Zn8La4C4AsP3 (I4mm)

Zn8La4C4AsP3 was built from Mg2LaCP (P4mm; itself a randomly generated crystal) by replacing Mg by Zn, then replacing 25% of the P by As in an ordered pattern.

We optimised the atoms and lattice with plane-wave PBE in Quantum ESPRESSO, keeping the symmetry. For comparison we relaxed it with the machine-learned potential MACE-MPA-0.

Computing times, on virtual CPUs of a shared server
Method | k-points | One run
PBE (Quantum ESPRESSO) | 5×5×5 | 3.9 min on 16 CPUs
MACE-MPA-0 | n/a | under 1 s on 1 CPU
One run is the wall time to compute the 20-atom cell from scratch, at fixed geometry with those k-points, plus any analysis of its bands, orbitals and charges, which differs between methods.

The density of states is a broadened average over interpolated bands, and can be 20% or more from the value at the Fermi level itself. The orbitals' densities at the program's own Fermi level add up to more than the PBE density of states. Two such values in three are over 10% too low, and some by half. The formation energy's elemental references include diamond-cubic C and orthorhombic P.

data_Zn8La4C4AsP3
_symmetry_space_group_name_H-M 'I4mm'
_symmetry_Int_Tables_number 107
_cell_length_a 7.986
_cell_length_b 7.986
_cell_length_c 11.763
_cell_angle_alpha 90
_cell_angle_beta 90
_cell_angle_gamma 90
loop_
_atom_site_label
_atom_site_fract_x
_atom_site_fract_y
_atom_site_fract_z
C1 0.2497 0.2497 0.2768
Zn1 0 0.253 0.2268
Zn2 0 0.249 0.7275
As1 0 0 0.061
P1 0 0.5 0.0655
P2 0 0 0.5685
La1 0.247 0.247 0.4863

At 0 K, MACE-MPA-0 finds no imaginary vibration at the zone centre.

Formation energy (eV/atom): PBE gives −0.231, MACE-MPA-0 gives −0.254
Volume per atom (Å³): PBE gives 18.75, MACE-MPA-0 gives 18.47
Bulk modulus (GPa): MACE-MPA-0 gives 86
Density of states within 0.4 eV of E_F (states/eV per atom): PBE gives 0.14

It has no band gap in PBE. PBE in the program GPAW has no result, as it didn't converge within the allowed steps. PBEsol in the program GPAW has no result, as it didn't converge within the allowed steps.